Relaxed point defects in Lu2ScSi2 (P4/mbm)

Each is one defect in a periodic cell, named by the atoms that it adds and removes. Nearby atoms may have rearranged, and its site needn't be the most stable one. Unless it was free, the lattice is the bulk crystal's, which may come from another functional.

One interstitial N atom (Lu24NSc12Si24, net moment 4.5 μB), relaxed in r2SCAN with the lattice free:
61
Lattice="-7.1113 -7.1113 0 -7.1113 7.1113 0 0 0 -12.368" pbc="T T T"
Sc -3.548 3.538 -12.362
Lu -8.339 -4.822 -10.322
Lu -5.724 -2.405 -10.322
Lu -2.38 -1.397 -10.322
Lu -9.41 -1.253 -10.322
Lu -4.797 1.218 -10.322
Lu -11.828 1.362 -10.322
Lu -8.483 2.37 -10.322
N -10.659 3.538 -10.322
Lu -5.868 4.787 -10.322
Si -7.961 -2.704 -8.264
Si -11.529 -0.875 -8.264
Sc -7.104 -0.018 -8.273
Si -2.679 0.839 -8.264
Si -6.247 2.669 -8.264
Sc -3.548 3.538 -8.281
Sc -7.104 7.094 -8.273
Si -6.268 -4.454 -8.228
Si -4.428 -0.853 -8.228
Si -9.779 0.818 -8.228
Sc -10.659 3.538 -8.245
Si -7.939 4.418 -8.228
Lu -8.361 -4.824 -6.205
Lu -5.863 -2.317 -6.192
Lu -9.409 -1.275 -6.205
Lu -2.292 -1.258 -6.192
Lu -11.915 1.223 -6.192
Lu -4.798 1.24 -6.205
Lu -8.344 2.282 -6.192
Lu -5.847 4.788 -6.205
Si -6.244 -4.437 -4.138
Si -7.971 -2.71 -4.138
Si -11.523 -0.885 -4.138
Si -4.412 -0.878 -4.138
Sc -7.104 -0.018 -4.138
Si -9.796 0.842 -4.138
Si -2.685 0.85 -4.138
Si -6.236 2.675 -4.138
Sc -10.659 3.538 -4.138
Sc -3.548 3.538 -4.138
Si -7.964 4.402 -4.138
Sc -7.104 7.094 -4.138
Lu -8.361 -4.824 -2.07
Lu -5.863 -2.317 -2.083
Lu -9.409 -1.275 -2.07
Lu -2.292 -1.258 -2.083
Lu -11.915 1.223 -2.083
Lu -4.798 1.24 -2.07
Lu -8.344 2.282 -2.083
Lu -5.847 4.788 -2.07
Si -6.268 -4.454 -0.047
Si -7.961 -2.704 -0.011
Si -11.529 -0.875 -0.011
Si -4.428 -0.853 -0.047
Sc -7.104 -0.018 -0.002
Si -9.779 0.818 -0.047
Si -2.679 0.839 -0.011
Si -6.247 2.669 -0.011
Sc -10.659 3.538 -0.03
Si -7.939 4.418 -0.047
Sc -7.104 7.094 -0.002
